Relaxed surfaces of LaPt3Ga2 (P6/mmm)

Miller indices refer to the conventional cell with roughly a = 5.7 Å, c = 4.0 Å. A slab's termination, or an adsorbate's site, needn't be the most stable one. Unless it was free, the lattice is the bulk crystal's, which may come from another functional.

A (20-21) slab (20 Ga, 10 La and 30 Pt atoms), relaxed in r2SCAN with the first 18 atoms held:
60
Lattice="9.7783 0 0 -3.2435 10.7863 0 0 0 26.0486" pbc="T T F"
Ga 1.646 3.435 11.29
Ga 0.024 8.828 11.29
La 6.535 1.965 11.983
La 4.913 7.358 11.983
Ga 1.646 0.495 12.677
Ga 0.024 5.888 12.677
Pt 3.279 2.456 13.024
Pt 2.469 5.153 13.024
Pt 7.358 5.153 13.024
Pt 1.658 7.849 13.024
Pt 0.847 10.546 13.024
Pt 5.736 10.546 13.024
Ga 4.913 4.418 13.371
Ga 3.291 9.811 13.371
La 0.024 2.948 14.065
La -1.598 8.341 14.065
Ga 4.913 1.477 14.759
Ga 3.291 6.871 14.759
La 0.138 0.043 8.122
Ga 3.379 3.922 8.416
Ga 1.837 9.426 8.365
Pt 1.154 2.873 8.91
Pt -0.634 9.083 8.896
Pt 6.657 0.585 9.018
Pt 4.224 8.585 8.999
Ga 8.256 2.645 9.054
Pt 5.685 3.049 9.112
Pt 4.725 5.998 9.124
Ga 6.685 7.74 9.063
La 1.663 6.395 9.784
La 3.462 1.036 9.86
Ga 6.676 4.964 10.403
Ga 4.899 10.287 10.673
Pt -0.752 4.174 10.95
Pt -1.575 6.901 10.939
Pt -2.466 9.543 10.944
Pt 2.438 9.514 10.924
Pt -0.045 1.465 10.968
Pt 4.081 4.181 11.005
Pt 0.856 6.125 15.044
Pt 2.499 0.792 15.125
Pt 7.403 0.763 15.105
Pt 6.512 3.405 15.11
Pt 5.689 6.132 15.099
Pt 4.982 8.841 15.081
Ga 0.038 0.019 15.376
Ga 8.04 5.342 15.646
La 1.475 9.27 16.188
La 3.274 3.911 16.264
Pt 0.212 4.308 16.924
Pt -0.748 7.256 16.936
Pt 0.713 1.72 17.05
Ga 8.03 2.566 16.985
Ga 6.459 7.661 16.994
Pt -1.72 9.72 17.031
Pt 3.783 7.433 17.139
Pt 5.571 1.223 17.153
Ga 1.558 6.384 17.632
Ga 3.1 0.88 17.683
La 4.799 10.263 17.927

A (20-21) slab (10 Ga, 5 La and 15 Pt atoms), relaxed in r2SCAN with the first 11 atoms held:
30
Lattice="5.6317 0 0 2.8158 9.3641 0 0 0 25.3547" pbc="T T F"
Pt 1.408 0.436 10.943
Pt 4.224 0.436 10.943
Pt 2.816 5.118 10.943
Ga 2.816 2.565 11.29
La 5.632 6.824 11.983
Ga 5.632 1.718 12.677
Pt 1.408 3.848 13.024
Pt 4.224 3.848 13.024
Pt 2.816 8.53 13.024
Ga 2.816 5.977 13.371
La 2.816 0.872 14.065
La 5.632 0.311 8.184
Ga 2.815 4.311 8.377
Pt 2.819 1.857 8.888
Pt 4.275 6.392 9.008
Pt 6.989 6.392 9.009
Ga 5.632 8.55 9.004
La 5.632 3.725 9.907
Ga 2.816 7.678 10.619
Ga 5.631 5.094 14.689
Pt 5.631 2.555 15.039
Pt 4.254 7.253 15.072
Pt 7.012 7.25 15.074
Ga 2.816 9.206 15.688
La 2.814 4.344 16.316
Pt 1.523 1.369 16.942
Pt 4.109 1.368 16.942
Ga 5.632 8.434 16.929
Pt 5.629 5.674 17.044
Ga 5.631 3.274 17.632

A (11-21) slab (20 Ga, 10 La and 30 Pt atoms), relaxed in r2SCAN with the first 14 atoms held:
60
Lattice="6.9059 0 0 -0.0339 13.8117 0 0 0 27.1497" pbc="T T F"
Pt 4.618 2.282 12.424
Pt 4.601 9.188 12.424
Pt 2.322 1.128 13.575
Ga 0.017 2.279 13.575
La 2.313 4.581 13.575
Pt 5.766 4.581 13.575
Ga 4.61 6.883 13.575
Pt 2.305 8.034 13.575
Ga 0 9.185 13.575
La 2.296 11.487 13.575
Pt 5.749 11.487 13.575
Ga 4.593 13.789 13.575
Pt 0.008 6.88 14.726
Pt -0.008 13.786 14.726
Pt 6.835 13.807 8.396
Ga 0.16 4.531 8.736
Ga 2.453 6.767 8.773
Ga 0.087 11.279 8.766
Ga 2.432 13.706 8.759
La 4.776 2.24 9.024
La 4.411 9.314 8.999
Pt 1.265 2.206 9.074
Pt 4.88 5.65 9.14
Pt 1.275 8.943 9.133
Pt 4.667 12.46 9.073
Pt 2.24 4.677 10.146
Pt 2.232 11.527 10.169
La -0.001 6.872 11.064
Pt 3.444 0.037 11.217
Pt 3.478 6.93 11.236
Pt 6.834 10.341 11.209
La 0.075 13.734 11.214
Ga 2.356 2.355 11.291
Pt 6.893 3.433 11.259
Ga 4.561 4.569 11.323
Ga 4.547 11.499 11.346
Ga 2.277 9.22 11.365
Ga 0.065 4.594 15.827
Ga 0.045 11.476 15.803
Ga 2.315 13.754 15.784
Pt 1.149 2.233 15.914
Pt 4.639 5.73 15.891
Ga 2.271 6.807 15.858
Pt 1.183 9.126 15.933
La 4.518 9.24 15.936
Pt 4.664 12.633 15.94
La 4.628 2.29 16.086
Pt 2.386 4.486 17.004
Pt 2.36 11.447 16.981
Pt 3.352 0.22 18.016
Pt 6.652 3.513 18.01
La 6.756 6.923 18.126
Pt 3.361 6.957 18.076
Pt 6.832 10.515 18.077
La 0.181 13.661 18.151
Ga 2.174 2.396 18.377
Ga 4.466 4.632 18.414
Ga 2.161 9.268 18.39
Ga 4.505 11.696 18.383
Pt 4.664 9.167 18.754

A (10-11) slab (20 Ga, 10 La and 30 Pt atoms), relaxed in r2SCAN:
60
Lattice="6.9059 0 0 2.3132 10.2845 0 0 0 31.097" pbc="T T F"
Pt 4.957 8.405 8.237
Ga 7.215 9.41 8.165
Ga 2.606 4.222 8.288
La 2.475 0.975 9.289
La 7 6.366 9.282
Pt 2.342 8.679 9.409
Pt 3.432 6.26 9.459
Pt 5.714 1.064 9.566
Pt 4.616 3.485 9.596
Ga 7.008 3.127 10.215
Ga 4.597 8.229 10.617
Pt 2.257 4.177 10.899
Pt 6.976 9.183 10.935
Ga 4.671 5.217 11.391
Ga 2.428 10.248 11.406
Pt 1.155 2.077 12.401
La 4.672 2.091 12.393
Pt 6.918 4.616 12.471
La 2.259 7.138 12.466
Pt 5.84 7.206 12.538
Pt 4.723 9.859 12.503
Ga 2.317 4.081 13.483
Ga 6.965 9.288 13.512
Pt 4.591 5.128 13.946
Pt 0.018 0.015 13.957
Ga 2.32 1.073 14.541
Ga 6.906 6.143 14.58
Pt 3.487 3.099 15.549
La 6.94 3.099 15.549
Pt 2.334 5.67 15.521
La 4.643 8.241 15.549
Pt 8.096 8.241 15.549
Pt 4.639 0.528 15.577
Ga 0.067 0.055 16.517
Ga 4.654 5.125 16.556
Pt 6.955 6.183 17.14
Pt 2.383 1.07 17.151
Ga 4.656 2.117 17.614
Ga 2.322 7.194 17.585
Pt 6.961 1.582 18.626
Pt 4.564 6.623 18.594
Pt 3.447 9.276 18.559
La 7.027 9.345 18.631
La 2.302 4.107 18.704
Pt 5.818 4.121 18.696
Ga 2.303 0.981 19.706
Ga 6.859 6.234 19.691
Pt 4.717 2.021 20.198
Pt 2.311 7.3 20.162
Ga 4.69 8.253 20.48
Ga 6.871 3.071 20.882
Pt 2.358 2.713 21.501
Pt 1.26 5.134 21.531
Pt 5.855 10.223 21.638
Pt 6.945 7.803 21.688
La 4.499 5.223 21.808
La 2.287 10.116 21.815
Ga 4.367 1.976 22.809
Ga 2.072 7.072 22.932
Pt 4.329 8.077 22.86

A (21-32) slab (32 Ga, 16 La and 48 Pt atoms), relaxed in r2SCAN with the first 32 atoms held:
96
Lattice="6.9059 0 0 -2.3471 23.4643 0 0 0 26.4798" pbc="T T F"
Ga -0.034 8.137 11.433
Ga 2.246 19.869 11.433
La 2.262 10.394 11.885
Pt 5.715 10.394 11.885
Pt 1.089 22.126 11.885
La 4.542 22.126 11.885
Ga 2.279 0.919 12.337
Ga 4.559 12.651 12.337
Pt -0.025 2.047 12.562
Pt 4.567 7.913 12.562
Pt 2.254 13.78 12.562
Pt -0.059 19.646 12.562
Ga 4.576 3.176 12.788
Ga -0.051 14.908 12.788
La -0.034 5.433 13.24
Pt 3.419 5.433 13.24
Pt -1.207 17.165 13.24
La 2.246 17.165 13.24
Ga 2.262 7.69 13.692
Ga 4.542 19.423 13.692
Pt 2.271 2.953 13.917
Pt -0.042 8.819 13.917
Pt 4.55 14.685 13.917
Pt 2.237 20.551 13.917
Ga 4.559 9.948 14.143
Ga -0.068 21.68 14.143
Pt 1.123 0.473 14.595
La 4.576 0.473 14.595
La -0.051 12.205 14.595
Pt 3.402 12.205 14.595
Ga -0.034 2.73 15.047
Ga 2.246 14.462 15.047
La 4.172 2.171 8.081
Ga -0.242 4.339 8.093
Pt 1.207 2.324 8.233
Ga 1.699 16.059 8.163
Ga 4.244 18.153 8.418
Ga 2.089 6.412 8.499
Pt 4.234 5.188 8.698
Pt -0.446 17.202 8.747
Pt 2.366 10.799 9.037
Pt -2.216 22.574 8.995
Pt 0.956 8.601 9.232
La 4.473 8.592 9.214
La -0.204 20.271 9.215
Pt 3.302 20.322 9.255
Ga -0.133 10.931 9.478
Ga 2.193 22.559 9.459
Pt 2.387 0.321 9.783
Pt -0.035 6.07 9.881
Pt 4.51 12.042 9.938
Ga 2.209 13.152 9.884
Pt 2.285 17.784 9.947
Ga -0.034 1.339 10.093
La 4.668 15.301 10.289
Pt 5.674 3.592 10.519
Pt 1.146 15.329 10.528
La 2.083 3.807 10.562
Ga 4.596 5.886 11.038
Ga -0.003 17.598 11.094
Pt 4.609 1.11 11.203
Pt 2.279 7.024 11.187
Pt -0.005 12.847 11.199
Pt 4.571 18.72 11.202
Pt 4.546 3.878 15.278
Pt 2.216 9.752 15.281
Pt -0.067 15.574 15.293
Pt 4.509 21.489 15.277
Ga 2.214 5.001 15.386
Ga 4.522 16.713 15.442
La 0.128 18.791 15.918
Pt 1.065 7.27 15.952
Pt 3.443 19.006 15.961
La 4.449 7.297 16.19
Ga 2.246 21.259 16.387
Pt -0.073 4.815 16.533
Pt 4.608 10.557 16.542
Ga 0.003 9.447 16.596
Pt 2.246 16.528 16.599
Pt -0.176 22.278 16.697
Ga 0.019 0.039 17.021
Ga 2.344 11.667 17.002
Pt 5.816 2.277 17.224
Pt 1.256 13.998 17.248
La 2.415 2.327 17.265
La 4.645 14.006 17.265
Pt -0.154 11.799 17.442
Pt 4.427 0.025 17.485
Pt 2.658 5.396 17.733
Pt 4.883 17.411 17.781
Ga 0.123 16.187 17.981
Ga 4.873 4.446 18.061
Pt 1.004 20.275 18.247
Ga 0.512 6.539 18.316
Ga 2.454 18.26 18.387
La -1.96 20.428 18.399

A (30-31) slab (28 Ga, 14 La and 42 Pt atoms), relaxed in r2SCAN:
84
Lattice="5.6317 0 0 0 25.8891 0 0 0 26.1814" pbc="T T F"
Pt 2.816 1.788 7.915
La 0 2.486 8.126
Ga 2.816 8.31 8.371
Ga 0 20.971 8.449
Ga 2.816 25.234 8.373
Ga 0 12.449 8.728
Pt 1.501 23.03 8.773
Pt 4.131 23.03 8.773
Pt 1.31 10.252 8.858
Pt 4.322 10.252 8.858
La 2.816 16.769 8.867
Pt 2.816 6.071 9.3
Pt 0 18.656 9.316
Ga 2.816 3.509 9.652
La 0 7.441 9.844
Ga 0 24.756 9.799
Ga 2.816 11.977 9.903
Ga 0 16.15 9.895
La 2.816 20.556 10.006
Pt 1.394 14.071 10.112
Pt 4.238 14.071 10.112
Pt 1.465 0.876 10.246
Pt 4.167 0.876 10.246
Pt 2.816 9.371 10.946
Pt 0 22.252 10.908
Ga 0 2.534 11.513
Pt 1.413 4.619 11.45
Pt 4.218 4.619 11.45
La 2.816 24.093 11.518
Ga 2.816 6.835 11.598
La 0 11.032 11.609
Pt 1.407 17.568 11.564
Pt 4.224 17.568 11.564
Ga 0 19.74 11.568
Ga 2.816 15.405 11.749
Pt 2.816 12.854 12.342
Pt 0 25.756 12.313
Ga 0 6.186 12.918
La 2.816 1.989 13.03
Ga 2.816 19.154 12.998
Pt 1.408 8.337 13.091
Pt 4.224 8.337 13.091
Pt 1.408 21.282 13.091
Pt 4.224 21.282 13.091
La 0 14.685 13.152
Ga 0 23.409 13.183
Ga 2.816 10.488 13.264
Pt 0 3.82 13.839
Pt 2.816 16.807 13.868
Ga 0 1.269 14.432
La 2.816 5.642 14.572
Ga 0 9.839 14.584
Ga 2.816 22.823 14.613
Pt 1.409 24.995 14.617
Pt 4.223 24.995 14.617
Pt 1.402 12.055 14.731
Pt 4.229 12.055 14.731
Ga 2.816 14.14 14.669
La 0 18.47 14.663
Pt 0 7.303 15.235
Pt 2.816 20.311 15.273
Pt 1.351 15.798 15.935
Pt 4.281 15.798 15.935
Pt 1.422 2.603 16.069
Pt 4.21 2.603 16.069
La 0 22.007 16.175
Ga 2.816 0.524 16.286
Ga 0 4.697 16.279
La 2.816 9.233 16.337
Ga 2.816 17.807 16.382
Ga 0 13.165 16.529
Pt 0 10.603 16.881
Pt 2.816 23.907 16.866
Pt 1.506 6.422 17.324
Pt 4.126 6.422 17.324
La 0 25.794 17.314
Pt 1.315 19.533 17.409
Pt 4.317 19.533 17.409
Ga 2.816 4.225 17.454
Ga 2.816 21.592 17.733
Ga 0 8.364 17.811
Ga 0 17.329 17.809
La 2.816 14.188 18.055
Pt 0 14.886 18.267
